Relaxed structures from a DFT study of a Si dangling bond (backed by two O and one Si) near the interface of SiO2 on Si0.75Ge0.25(110) strained to Si

They can include metastable forms and reference structures, such as a clean host or a free molecule. Learned potentials proposed many of the starting structures, and made any amorphous part.

A periodic cell (Ge24H5O73Si128, charge +1), relaxed in r2SCAN:
230
Lattice="10.8886 0 0 0 11.5491 0 -0.1192 0.8476 31.2664" pbc="T T T"
Si 1.508 4.106 0.549
Si 1.494 0.332 0.615
Si 7.934 2.168 0.631
Si 7.967 6.082 0.631
Si 2.862 6.048 0.67
Si 1.463 7.91 0.652
Si 2.727 9.891 0.7
Si 2.9 2.212 0.774
Si 6.682 4.14 0.834
Si 6.715 8.041 0.841
Si 8.078 9.939 0.805
Si 6.64 0.221 0.857
Si 0.007 0.309 2.502
Si 9.499 2.208 2.451
Si 0.022 4.126 2.459
Si 9.498 6.029 2.462
Ge 0.017 7.956 2.567
Si 9.545 9.929 2.617
Si 4.03 6.052 2.704
Si 3.992 9.91 2.688
Si 5.35 0.253 2.784
Si 4.046 2.185 2.788
Ge 5.402 4.126 2.806
Ge 5.396 7.999 2.79
Si 1.242 0.272 4.537
Si 8.163 2.196 4.46
Si 1.289 4.161 4.491
Si 8.202 6.045 4.489
Si 6.788 0.292 4.617
Ge 2.614 2.201 4.645
Si 2.67 6.049 4.597
Si 1.303 7.946 4.602
Ge 2.647 9.904 4.629
Ge 8.185 9.906 4.596
Si 6.859 4.131 4.651
Si 6.827 7.947 4.666
Si 10.851 0.244 6.501
Ge 9.47 2.17 6.474
Ge -0.019 4.15 6.495
Si 5.472 4.143 6.547
Si 4.085 6.042 6.497
Si 9.5 6.087 6.46
Si -0.026 7.98 6.537
Si 5.46 0.258 6.56
Ge 4.079 2.208 6.588
Si 5.437 7.97 6.565
Si 4.086 9.899 6.554
Si 9.512 9.889 6.574
Ge 8.127 6.058 8.417
Ge 1.349 0.264 8.458
Si 6.794 0.265 8.49
Si 2.702 2.218 8.527
Si 8.131 2.187 8.463
Si 1.336 4.104 8.481
Si 6.779 4.099 8.481
Ge 2.718 6.046 8.465
Si 1.342 7.993 8.457
Si 6.753 8.001 8.52
Si 2.741 9.872 8.49
Si 8.146 9.896 8.493
Si 9.495 2.182 10.389
Si -0.006 4.081 10.417
Ge 5.418 4.117 10.442
Si 4.076 6.076 10.422
Ge 9.548 6.056 10.393
Si 0.02 8.014 10.405
Si 9.519 9.898 10.406
Si -0.026 11.817 10.425
Ge 5.406 11.814 10.447
Si 4.011 2.199 10.461
Si 5.431 7.978 10.473
Si 4.045 9.857 10.455
Si 8.137 2.183 12.317
Si 1.361 11.799 12.34
Si 2.691 2.185 12.4
Si 1.315 4.089 12.372
Si 6.785 4.084 12.391
Ge 8.133 6.041 12.376
Ge 2.68 6.052 12.351
Si 1.317 8.015 12.369
Si 6.751 7.986 12.428
Si 2.717 9.892 12.401
Ge 8.159 9.898 12.376
Si 6.776 11.832 12.407
Si 4.072 2.174 14.312
Ge 9.516 2.18 14.257
Si -0.004 4.132 14.326
Si 5.454 4.07 14.323
Ge 4.121 6.06 14.322
Si 9.525 6.051 14.3
Si -0.053 7.973 14.28
Ge 0.027 11.764 14.317
Si 5.43 11.822 14.345
Si 5.443 8.031 14.395
Si 4.048 9.916 14.37
Si 9.474 9.869 14.367
Si 1.46 4.101 16.183
Si 6.83 4.068 16.224
Si 2.739 6.025 16.249
Ge 8.121 6.079 16.226
Ge 1.297 7.954 16.245
Ge 8.213 2.14 16.295
Si 2.782 2.167 16.264
Si 2.679 9.902 16.325
Si 8.096 9.92 16.29
Si 6.68 11.781 16.345
Si 1.354 11.853 16.307
Si 6.71 8.028 16.397
Si 0.232 4.283 18.128
Si 4.14 5.875 18.115
Si 9.548 5.99 18.109
Si 4.091 2.175 18.232
Si 9.698 2.401 18.19
Si 5.54 4.022 18.151
Si 10.717 8.049 18.163
Si 9.439 10.046 18.202
Si -0.012 11.906 18.236
Si 5.286 11.701 18.331
Si 5.302 7.868 18.365
Si 3.849 9.77 18.378
H 3.171 2.324 19.401
O 8.665 2.786 19.412
O 8.623 5.547 19.401
O 6.414 4.111 19.554
O 1.022 4.57 19.575
O 3.416 5.664 19.577
O 8.52 10.143 19.566
O 6.32 11.645 19.602
O 0.967 11.784 19.592
O 2.563 9.618 19.72
O 6.084 7.657 19.812
Si 7.978 4.157 19.952
Si 1.186 8.309 20.023
Si 2.093 5.428 20.437
Si 7.403 10.844 20.497
Si 1.536 10.735 20.652
O 1.578 6.958 20.789
O 0.587 9.459 21.024
Si 6.101 8.162 21.348
O 6.681 9.671 21.338
O 8.242 4.145 21.515
O 8.047 11.919 21.511
O 2.437 4.672 21.805
O 4.607 8.229 21.994
O 2.03 11.481 21.954
O 6.96 7.183 22.322
O 3.036 2.188 22.555
O 4.925 4.036 22.608
Si 3.329 3.768 22.793
Si 7.666 0.865 23.009
O 6.576 2.049 23
Si 8.725 4.624 22.962
O 9.192 6.187 22.995
Si 2.093 1.036 23.176
O 9.97 3.736 23.453
Si 8.098 7.285 23.497
O 0.678 1.672 23.619
Si 6.073 3.452 23.618
Si 4.431 8.354 23.611
O 8.399 8.883 23.64
O 9.004 1.306 23.77
O 7.369 4.4 23.842
O 6.989 11.184 23.774
O 3.197 9.32 23.961
Si 10.194 2.304 24.183
O 4.099 6.882 24.215
O 5.812 8.936 24.234
O 2.92 4.064 24.334
Si 7.216 9.731 24.403
O 2.722 11.824 24.454
O 0.796 10.159 24.794
H 0.34 9.323 24.914
Si 2.395 10.31 24.969
O 5.344 3.293 25.062
O 7.839 6.862 25.054
Si 3.909 3.82 25.61
O 10.127 2.542 25.786
Si 3.615 6.721 25.762
O 2.012 6.968 25.862
O 7.591 9.942 25.959
O 10.3 7.178 26.125
O 9.09 4.895 26.328
O 4.03 5.265 26.337
Si 8.825 6.49 26.293
H 6.71 0.738 26.485
O 2.859 10.047 26.499
O 3.285 2.7 26.566
O 4.38 7.885 26.567
Si 0.811 7.047 26.941
Si 9.467 3.451 26.959
Si 6.777 10.917 26.99
O 5.3 10.324 27.159
Si 4.076 9.308 27.279
O 8.126 2.814 27.615
O 8.146 7.051 27.64
O 1.37 1.326 27.796
O 0.874 5.771 27.9
O 1.022 8.325 27.892
Si 2.648 2.291 27.981
O 10.478 3.593 28.216
O 7.476 10.88 28.446
O 9.86 12.042 28.546
O 2.172 3.643 28.743
O 9.687 9.44 28.705
Si 0.787 4.474 28.839
O 3.865 8.916 28.837
O 3.726 1.484 28.879
O 7.366 4.963 28.914
Si 7.446 3.364 28.984
Si 7.423 6.561 28.994
Si 0.532 12.141 28.965
O 5.926 2.838 29.066
O 5.92 7.168 29.072
Si 0.36 9.199 29.063
O 1.112 10.634 29.131
Si 8.933 10.822 29.093
Si 4.767 8.01 29.843
Si 4.806 2.069 29.93
O 8.304 2.924 30.3
O 8.317 6.985 30.291
O 0.653 1.349 30.394
O 0.535 4.878 30.385
O 0.477 8.526 30.525
O 3.776 7.002 30.639
O 8.866 10.912 30.7
O 5.527 0.91 30.793
H 3.557 10.753 30.83
O 4.014 3.066 30.929
O 5.515 9.015 30.862
H 5.588 5.041 30.984

A periodic cell (Ge24H5O73Si128, net moment 1 μB), relaxed in r2SCAN:
230
Lattice="10.8886 0 0 0 11.5491 0 -0.1192 0.8476 31.2664" pbc="T T T"
Si 1.509 4.103 0.54
Si 1.498 0.329 0.615
Si 7.936 2.163 0.634
Si 7.97 6.081 0.625
Si 1.468 7.906 0.643
Si 2.863 6.042 0.679
Si 2.73 9.888 0.7
Si 2.902 2.21 0.771
Si 6.686 4.138 0.833
Si 6.717 8.039 0.838
Si 8.079 9.94 0.801
Si 6.634 0.217 0.85
Si 0.008 0.306 2.502
Si 9.498 2.205 2.454
Si 0.021 4.123 2.451
Si 9.498 6.028 2.459
Ge 0.018 7.955 2.562
Si 9.542 9.928 2.617
Si 4.031 6.051 2.711
Si 3.991 9.908 2.69
Si 5.349 0.251 2.78
Si 4.047 2.185 2.785
Ge 5.405 4.126 2.806
Ge 5.398 7.998 2.789
Si 1.24 0.272 4.539
Si 8.162 2.195 4.463
Si 1.286 4.161 4.486
Si 8.202 6.046 4.489
Si 6.785 0.292 4.615
Ge 2.614 2.201 4.643
Si 2.668 6.049 4.601
Si 1.299 7.945 4.603
Ge 2.645 9.903 4.632
Ge 8.185 9.906 4.598
Si 6.857 4.131 4.656
Si 6.825 7.948 4.667
Si 10.851 0.246 6.507
Ge 9.466 2.171 6.478
Ge -0.02 4.151 6.491
Si 4.08 6.043 6.503
Si 9.496 6.088 6.462
Si 10.862 7.981 6.543
Si 5.457 0.259 6.558
Ge 4.075 2.209 6.59
Si 5.47 4.145 6.553
Si 5.434 7.972 6.567
Si 4.081 9.899 6.56
Si 9.511 9.891 6.577
Ge 8.123 6.062 8.421
Ge 1.343 0.267 8.47
Si 6.789 0.266 8.488
Si 2.7 2.221 8.531
Si 8.124 2.19 8.466
Si 1.333 4.107 8.479
Si 6.773 4.102 8.491
Ge 2.716 6.05 8.472
Si 1.336 7.996 8.47
Si 6.747 8.005 8.522
Si 2.736 9.874 8.498
Si 8.144 9.898 8.495
Si 9.487 2.187 10.393
Si -0.013 4.085 10.41
Si 4.074 6.084 10.43
Ge 9.541 6.061 10.398
Si 0.016 8.018 10.425
Si 9.512 9.899 10.413
Si -0.035 11.819 10.438
Ge 5.404 11.815 10.445
Si 4.009 2.201 10.466
Ge 5.415 4.123 10.459
Si 5.427 7.986 10.477
Si 4.033 9.863 10.469
Si 8.132 2.19 12.323
Si 2.679 2.186 12.399
Si 1.316 4.1 12.355
Si 6.78 4.092 12.415
Ge 2.675 6.062 12.354
Ge 8.132 6.051 12.385
Si 1.306 8.018 12.4
Si 6.742 7.991 12.435
Si 2.706 9.899 12.419
Ge 8.159 9.898 12.386
Si 1.342 11.804 12.362
Si 6.773 11.833 12.403
Si 4.055 2.17 14.31
Ge 9.517 2.214 14.257
Si 5.426 4.071 14.338
Si 0.005 4.15 14.303
Ge 4.097 6.064 14.335
Si 9.527 6.063 14.308
Si -0.031 7.979 14.344
Si 5.418 11.822 14.328
Si 5.423 8.031 14.395
Si 4.028 9.918 14.393
Si 9.483 9.864 14.375
Ge 0.014 11.779 14.354
Si 1.452 4.099 16.164
Ge 8.083 6.056 16.205
Si 2.771 2.166 16.266
Ge 8.199 2.187 16.277
Si 6.744 4.09 16.276
Si 2.723 6.036 16.269
Si 8.08 9.903 16.267
Si 1.348 11.844 16.347
Si 6.749 11.82 16.266
Ge 1.295 7.97 16.358
Si 6.689 8.017 16.391
Si 2.704 9.917 16.382
Si 0.185 4.194 18.085
Si 9.514 5.939 18.07
Si 4.105 2.18 18.218
Si 9.663 2.323 18.188
Si 5.441 4.105 18.245
Si 4.033 5.987 18.207
Si 9.405 9.966 18.184
Si 5.438 11.794 18.224
Si 10.659 7.973 18.272
Si -0.041 11.807 18.275
Si 5.286 7.945 18.37
Si 3.986 9.966 18.395
H 3.18 2.173 19.393
O 8.614 2.745 19.391
O 8.581 5.5 19.362
O 1.032 4.344 19.511
O 6.425 11.745 19.545
O 6.373 4.099 19.615
O 3.104 5.979 19.568
O 8.512 10.105 19.568
O 0.834 11.572 19.655
O 6.109 7.682 19.796
O 3.097 10.245 19.775
Si 7.955 4.122 19.946
Si 1.921 5.331 20.445
Si 7.417 10.871 20.47
Si 0.28 7.911 20.55
Si 1.757 10.643 20.608
O 1.046 6.557 21.046
O 1.053 9.251 21.068
Si 6.114 8.198 21.324
O 6.636 9.731 21.313
O 8.286 4.125 21.502
O 8.094 11.901 21.515
O 2.52 4.496 21.678
O 4.633 8.215 21.995
O 1.956 11.462 21.979
O 7.001 7.228 22.29
O 3.139 2.097 22.597
O 4.981 3.995 22.582
Si 3.389 3.69 22.747
Si 8.751 4.62 22.946
Si 7.727 0.849 23.01
O 6.641 2.034 23.018
O 9.209 6.185 22.992
Si 2.115 0.991 23.176
O 9.997 3.742 23.456
Si 8.119 7.292 23.479
O 0.743 1.712 23.649
Si 6.115 3.436 23.612
Si 4.463 8.342 23.604
O 8.438 8.887 23.648
O 9.075 1.284 23.76
O 7.398 4.401 23.831
O 7.046 11.183 23.796
O 3.226 9.296 23.969
Si 10.239 2.312 24.181
O 4.14 6.871 24.217
O 5.839 8.937 24.235
H 0.411 9.578 24.165
O 2.962 4.058 24.274
Si 7.247 9.724 24.413
O 2.699 11.775 24.479
O 7.836 6.864 25.035
O 0.821 9.925 24.959
Si 2.406 10.257 24.985
O 5.37 3.286 25.053
Si 3.921 3.81 25.568
O 10.138 2.547 25.787
Si 3.623 6.705 25.75
O 2.022 6.954 25.837
O 7.603 9.925 25.976
O 10.291 7.148 26.116
O 9.056 4.884 26.325
O 4.028 5.244 26.318
Si 8.814 6.484 26.277
O 3.283 2.692 26.525
O 2.881 10.045 26.519
H 6.683 12.26 26.487
O 4.379 7.859 26.58
Si 0.813 7.061 26.904
Si 9.468 3.452 26.953
Si 6.781 10.895 27.002
O 5.322 10.276 27.207
Si 4.079 9.281 27.294
O 8.139 2.799 27.623
O 8.132 7.048 27.626
O 1.379 1.328 27.787
Si 2.657 2.297 27.948
O 0.891 5.788 27.881
O 1.027 8.327 27.872
O 10.483 3.612 28.207
O 7.491 10.892 28.454
O 9.875 12.044 28.55
O 2.183 3.65 28.709
O 9.696 9.44 28.71
Si 0.803 4.491 28.813
O 3.739 1.496 28.852
O 7.389 4.957 28.921
O 3.851 8.886 28.851
Si 7.461 3.358 28.987
Si 7.429 6.556 28.988
Si 0.374 9.196 29.046
Si 0.549 12.14 28.958
O 5.937 2.845 29.072
O 5.921 7.149 29.08
O 1.125 10.632 29.124
Si 8.948 10.825 29.096
Si 4.807 2.073 29.918
Si 4.768 7.991 29.851
O 8.314 2.914 30.307
O 8.321 6.989 30.285
O 0.671 1.348 30.388
O 0.558 4.884 30.365
O 0.496 8.521 30.509
O 3.79 6.981 30.658
O 8.878 10.916 30.704
O 5.522 0.911 30.785
H 3.561 10.753 30.832
O 4.007 3.064 30.918
O 5.517 9.008 30.859
H 5.592 5.031 30.983

A periodic cell (Ge24H5O73Si128, charge +1), relaxed in HSE06:
230
Lattice="10.8886 0 0 0 11.5491 0 -0.1192 0.8476 31.2664" pbc="T T T"
Si 1.499 0.324 0.643
Si 1.513 4.098 0.563
Si 7.966 6.083 0.642
Si 7.934 2.17 0.656
Si 2.863 6.043 0.687
Si 1.469 7.905 0.669
Si 2.73 9.885 0.727
Si 2.902 2.206 0.794
Si 8.066 9.942 0.815
Si 6.632 0.226 0.871
Si 6.684 4.141 0.854
Si 6.711 8.038 0.855
Si 0.002 0.307 2.518
Si 9.498 2.207 2.47
Si 0.018 4.126 2.465
Si 9.495 6.027 2.473
Ge 0.013 7.954 2.58
Si 9.541 9.93 2.623
Si 4.028 6.051 2.72
Si 3.991 9.909 2.71
Si 5.347 0.251 2.797
Si 4.051 2.184 2.803
Ge 5.404 4.128 2.827
Ge 5.393 7.997 2.806
Si 1.235 0.272 4.548
Si 8.16 2.196 4.469
Si 1.285 4.165 4.493
Si 8.202 6.046 4.498
Si 6.787 0.293 4.624
Si 2.666 6.05 4.606
Si 1.299 7.945 4.616
Ge 2.642 9.905 4.646
Ge 8.185 9.907 4.604
Ge 2.609 2.202 4.652
Si 6.862 4.133 4.669
Si 6.828 7.947 4.679
Si 10.848 0.244 6.511
Ge 9.467 2.171 6.479
Ge -0.022 4.153 6.495
Si 4.084 6.045 6.5
Si 9.498 6.092 6.464
Si 10.861 7.982 6.55
Si 5.458 0.259 6.561
Ge 4.077 2.21 6.592
Si 5.47 4.147 6.557
Si 5.434 7.973 6.572
Si 4.085 9.9 6.565
Si 9.512 9.89 6.581
Ge 8.12 6.064 8.417
Ge 1.347 0.268 8.467
Si 6.793 0.267 8.485
Si 2.701 2.223 8.531
Si 8.124 2.191 8.463
Si 1.336 4.107 8.478
Si 6.775 4.102 8.49
Ge 2.717 6.052 8.465
Si 1.339 7.999 8.468
Si 6.748 8.009 8.524
Si 2.739 9.874 8.498
Si 8.144 9.899 8.495
Si 9.49 2.188 10.383
Si -0.012 4.084 10.403
Si 4.079 6.088 10.418
Ge 9.546 6.062 10.388
Si 0.016 8.023 10.416
Si 9.514 9.902 10.407
Si -0.035 11.821 10.43
Ge 5.403 11.815 10.436
Si 4.009 2.202 10.462
Ge 5.414 4.124 10.453
Si 5.43 7.988 10.476
Si 4.036 9.861 10.463
Si 8.132 2.192 12.305
Si 1.32 4.099 12.343
Ge 2.673 6.065 12.336
Si 1.346 11.805 12.347
Si 2.679 2.187 12.39
Si 6.782 4.092 12.403
Ge 8.134 6.052 12.373
Si 1.311 8.024 12.382
Si 6.745 7.993 12.431
Si 2.708 9.902 12.407
Ge 8.16 9.9 12.379
Si 6.776 11.837 12.389
Ge 9.519 2.216 14.234
Si 4.059 2.17 14.295
Si 0.011 4.149 14.288
Si 5.427 4.07 14.319
Ge 4.106 6.067 14.308
Si 9.531 6.058 14.295
Si -0.041 7.981 14.312
Ge 0.017 11.781 14.334
Si 5.422 11.825 14.307
Si 5.43 8.037 14.39
Si 4.036 9.922 14.372
Si 9.482 9.868 14.372
Si 1.464 4.088 16.143
Ge 8.19 2.191 16.245
Si 2.742 6.016 16.248
Ge 8.075 6.06 16.184
Si 6.748 11.823 16.243
Si 2.792 2.163 16.258
Si 6.736 4.091 16.257
Ge 1.348 7.972 16.279
Si 8.075 9.905 16.264
Si 1.354 11.855 16.32
Si 6.683 8.021 16.396
Si 2.721 9.942 16.363
Si 9.513 5.891 18.044
Si 0.197 4.164 18.058
Si 10.597 7.979 18.098
Si 4.124 2.177 18.211
Si 9.642 2.328 18.153
Si 5.453 4.104 18.232
Si 4.04 5.979 18.186
Si 9.398 10.018 18.185
Si -0.029 11.842 18.242
Si 5.463 11.794 18.207
Si 5.277 7.944 18.374
Si 3.999 9.98 18.37
H 3.205 2.169 19.387
O 8.621 2.754 19.369
O 8.613 5.5 19.363
O 1.025 4.293 19.503
O 3.067 5.971 19.53
O 6.466 11.711 19.507
O 6.392 4.119 19.59
O 8.562 10.097 19.601
O 0.845 11.636 19.626
O 3.091 10.269 19.746
O 6.072 7.68 19.808
Si 7.967 4.123 19.938
Si 0.724 7.922 20.15
Si 1.922 5.272 20.413
Si 7.432 10.861 20.476
Si 1.767 10.715 20.567
O 1.022 6.571 20.925
O 1.036 9.262 20.92
Si 6.094 8.198 21.337
O 6.64 9.719 21.294
O 8.295 4.115 21.488
O 8.077 11.904 21.518
O 2.486 4.531 21.699
O 4.614 8.234 22.006
O 1.919 11.447 21.971
O 6.976 7.225 22.297
O 3.05 2.1 22.554
O 4.932 3.963 22.568
Si 3.345 3.675 22.754
Si 8.721 4.617 22.942
Si 7.694 0.844 23.014
O 6.607 2.027 23.008
O 9.177 6.183 22.968
Si 2.054 0.988 23.172
O 9.952 3.739 23.473
Si 8.095 7.282 23.491
O 0.685 1.701 23.637
Si 6.077 3.426 23.599
Si 4.444 8.353 23.619
O 8.415 8.875 23.646
O 9.023 1.29 23.781
O 7.348 4.409 23.793
O 7.01 11.168 23.775
O 3.219 9.317 23.98
Si 10.194 2.307 24.197
O 4.094 6.884 24.216
O 5.832 8.919 24.238
O 2.93 4.032 24.278
Si 7.232 9.72 24.409
O 2.674 11.793 24.464
O 0.798 10.083 24.829
O 5.342 3.284 25.04
O 7.853 6.85 25.046
H 0.356 9.252 25.002
Si 2.392 10.28 24.988
Si 3.898 3.802 25.571
O 10.115 2.544 25.798
Si 3.604 6.71 25.756
O 2.003 6.961 25.871
O 7.602 9.937 25.961
O 10.298 7.162 26.144
O 9.074 4.889 26.342
O 4.007 5.243 26.3
Si 8.819 6.482 26.3
H 6.684 0.718 26.481
O 3.271 2.691 26.535
O 2.881 10.031 26.51
O 4.374 7.855 26.577
Si 9.466 3.452 26.974
Si 0.81 7.043 26.956
Si 6.783 10.902 26.994
O 5.324 10.279 27.181
Si 4.087 9.28 27.29
O 8.136 2.814 27.648
O 8.133 7.044 27.642
O 1.389 1.317 27.82
O 0.884 5.779 27.924
O 1.012 8.326 27.898
Si 2.661 2.293 27.967
O 10.49 3.604 28.216
O 7.501 10.89 28.436
O 9.883 12.039 28.575
O 2.185 3.647 28.719
O 9.696 9.443 28.734
Si 0.803 4.472 28.843
O 3.873 8.891 28.846
O 3.758 1.508 28.858
O 7.388 4.964 28.939
Si 7.461 3.369 29.015
Si 7.427 6.56 29.008
Si 0.554 12.132 28.988
O 5.94 2.857 29.103
O 5.922 7.151 29.092
Si 0.368 9.197 29.08
O 1.126 10.626 29.149
Si 8.944 10.826 29.108
Si 4.809 2.083 29.94
Si 4.77 7.994 29.86
O 8.313 2.932 30.333
O 8.315 6.99 30.305
O 0.676 1.334 30.416
O 0.562 4.86 30.391
O 0.495 8.524 30.538
O 3.779 6.994 30.661
O 8.843 10.916 30.709
O 5.521 0.924 30.808
O 3.996 3.062 30.935
O 5.517 9.001 30.875
H 3.563 10.751 30.861
H 5.588 5.031 31.007

A periodic cell (Ge24H5O73Si128, charge +1), relaxed in HSE06:
230
Lattice="10.8886 0 0 0 11.5491 0 -0.1192 0.8476 31.2664" pbc="T T T"
Si 1.498 0.322 0.644
Si 1.514 4.095 0.557
Si 7.963 6.08 0.639
Si 7.933 2.165 0.651
Si 2.863 6.039 0.688
Si 1.468 7.901 0.664
Si 2.728 9.882 0.727
Si 2.903 2.203 0.788
Si 8.061 9.939 0.813
Si 6.626 0.223 0.861
Si 6.684 4.137 0.851
Si 6.707 8.035 0.852
Si -0.001 0.308 2.519
Si 9.494 2.208 2.469
Si 0.015 4.126 2.46
Si 9.491 6.027 2.471
Ge 0.009 7.955 2.574
Si 9.536 9.931 2.623
Si 4.027 6.05 2.722
Si 3.988 9.911 2.711
Si 5.346 0.252 2.793
Si 4.05 2.185 2.799
Ge 5.404 4.128 2.827
Ge 5.39 7.998 2.805
Si 8.157 2.2 4.472
Si 1.281 4.169 4.49
Si 8.198 6.049 4.499
Si 1.231 0.276 4.552
Si 6.783 0.297 4.622
Si 2.663 6.053 4.607
Si 1.295 7.948 4.611
Ge 2.638 9.909 4.648
Ge 8.181 9.911 4.605
Ge 2.606 2.206 4.65
Si 6.858 4.136 4.673
Si 6.824 7.95 4.679
Si 10.845 0.252 6.517
Ge 9.462 2.177 6.484
Ge -0.026 4.16 6.494
Si 4.08 6.051 6.505
Si 9.492 6.098 6.467
Si 10.857 7.988 6.546
Si 5.454 0.266 6.561
Ge 4.072 2.216 6.595
Si 5.466 4.153 6.563
Si 5.43 7.98 6.574
Si 4.081 9.907 6.568
Si 9.508 9.897 6.583
Ge 8.115 6.073 8.424
Ge 1.341 0.278 8.477
Si 6.788 0.277 8.486
Si 2.695 2.233 8.535
Si 8.12 2.2 8.47
Si 1.331 4.117 8.478
Si 6.769 4.111 8.5
Ge 2.712 6.061 8.471
Si 1.334 8.008 8.464
Si 6.743 8.02 8.528
Si 2.734 9.884 8.501
Si 8.14 9.91 8.498
Si -0.04 0.285 10.444
Si 9.484 2.201 10.393
Si -0.014 4.095 10.405
Si 4.075 6.101 10.427
Ge 9.542 6.074 10.395
Si 0.012 8.036 10.409
Si 9.509 9.915 10.412
Ge 5.397 11.829 10.436
Si 4.002 2.214 10.469
Ge 5.408 4.136 10.466
Si 5.422 8.003 10.481
Si 4.027 9.877 10.47
Si 8.126 2.21 12.316
Si 1.321 4.113 12.342
Ge 2.669 6.081 12.346
Si 2.679 2.199 12.405
Si 6.774 4.107 12.422
Ge 8.127 6.065 12.381
Si 1.306 8.04 12.372
Si 6.738 8.007 12.436
Si 2.7 9.922 12.418
Ge 8.15 9.918 12.383
Si 1.331 11.826 12.372
Si 6.769 11.854 12.388
Si 4.063 2.181 14.313
Ge 9.499 2.257 14.258
Si 5.423 4.088 14.347
Si 0.009 4.172 14.28
Ge 4.098 6.078 14.327
Si 9.521 6.075 14.304
Si -0.053 8.004 14.287
Si 5.432 11.838 14.316
Si 5.423 8.047 14.398
Si 4.037 9.941 14.38
Si 9.471 9.885 14.374
Ge -0.004 11.811 14.367
Si 1.45 4.094 16.139
Si 2.688 6.055 16.24
Ge 8.09 6.069 16.221
Si 6.802 11.844 16.227
Si 2.793 2.179 16.275
Ge 8.174 2.248 16.281
Si 6.668 4.155 16.332
Ge 1.305 8.009 16.252
Si 8.095 9.896 16.286
Si 6.684 8.022 16.396
Si 2.717 9.959 16.364
Si 1.347 11.874 16.351
Si 0.191 4.126 18.057
Si 9.547 5.9 18.079
Si 4.119 2.2 18.24
Si 9.628 2.301 18.205
Si 3.884 6.153 18.235
Si 10.705 7.946 18.155
Si 9.431 9.949 18.209
Si 5.536 11.863 18.177
Si 5.327 4.21 18.337
Si 4.069 10.072 18.329
Si -0.027 11.785 18.287
Si 5.283 8.008 18.38
H 3.196 2.083 19.405
O 8.561 2.777 19.367
O 1.14 4.208 19.45
O 8.611 5.516 19.375
O 2.657 6.424 19.536
O 6.513 11.726 19.494
O 6.347 4.207 19.63
O 8.567 10.054 19.605
O 0.844 11.44 19.646
O 3.283 10.478 19.736
O 6.08 7.682 19.797
Si 7.933 4.157 19.947
Si 1.179 7.669 20.01
Si 1.807 5.251 20.46
Si 7.454 10.849 20.468
Si 1.894 10.615 20.55
O 1.496 9.024 20.79
O 0.801 6.422 20.998
Si 6.121 8.193 21.331
O 6.635 9.723 21.285
O 8.262 4.119 21.496
O 8.11 11.876 21.522
O 2.66 4.549 21.585
O 4.642 8.203 22.002
O 1.918 11.349 21.972
O 7.018 7.217 22.273
O 3.017 2.07 22.457
O 4.986 3.884 22.549
Si 3.396 3.621 22.694
Si 7.727 0.792 23.025
O 6.64 1.973 23.035
Si 8.729 4.581 22.951
O 9.193 6.139 23
Si 2.063 0.939 23.128
O 9.966 3.679 23.432
Si 8.12 7.258 23.485
O 0.702 1.656 23.619
Si 6.108 3.371 23.616
Si 4.469 8.328 23.615
O 8.45 8.846 23.651
O 9.052 1.229 23.803
O 7.374 4.353 23.828
O 7.03 11.118 23.773
O 3.26 9.308 23.976
Si 10.216 2.264 24.188
O 2.947 3.986 24.206
O 4.09 6.862 24.2
O 5.864 8.87 24.24
Si 7.26 9.677 24.417
O 2.721 11.79 24.429
O 0.835 10.096 24.801
H 0.393 9.258 24.933
O 5.336 3.249 25.038
O 7.843 6.834 25.04
Si 2.429 10.282 24.968
Si 3.881 3.772 25.532
Si 3.585 6.691 25.736
O 10.134 2.539 25.785
O 1.987 6.955 25.846
O 7.628 9.905 25.967
O 10.288 7.158 26.138
O 9.08 4.879 26.331
O 3.969 5.213 26.26
Si 8.814 6.471 26.293
O 3.233 2.672 26.495
O 2.902 10.032 26.496
H 6.691 12.233 26.466
O 4.357 7.825 26.571
Si 0.803 7.044 26.942
Si 9.476 3.443 26.962
Si 6.798 10.871 26.989
O 5.345 10.234 27.17
Si 4.092 9.258 27.279
O 8.148 2.805 27.641
O 8.128 7.032 27.637
O 1.385 1.311 27.819
Si 2.657 2.289 27.946
O 0.886 5.783 27.915
O 1.015 8.329 27.881
O 10.499 3.601 28.204
O 7.504 10.878 28.437
O 9.883 12.031 28.577
O 2.193 3.648 28.695
O 9.701 9.435 28.734
O 3.768 1.513 28.828
Si 0.811 4.472 28.829
O 3.873 8.878 28.837
O 7.396 4.955 28.937
Si 7.471 3.36 29.009
Si 7.428 6.551 29.005
Si 0.555 12.127 28.989
O 5.949 2.852 29.096
O 5.92 7.138 29.09
Si 0.375 9.191 29.072
O 1.13 10.621 29.148
Si 8.947 10.816 29.11
Si 4.809 2.081 29.924
Si 4.77 7.986 29.856
O 8.319 2.924 30.329
O 8.312 6.987 30.302
O 0.677 1.33 30.417
O 0.573 4.856 30.379
O 0.507 8.513 30.527
O 3.779 6.989 30.662
O 8.845 10.906 30.711
O 5.515 0.922 30.798
O 3.989 3.055 30.919
O 5.516 8.996 30.868
H 3.562 10.75 30.862
H 5.583 5.026 31.007
